Relaxed crystal structures

Ni3Ga (Pm-3m), relaxed in OFR2:
{"group": "Pm-3m", "cell": {"a": 3.531}, "sites": [["Ni", "3c", 0, 0.5, 0.5], ["Ga", "1a", 0, 0, 0]]}
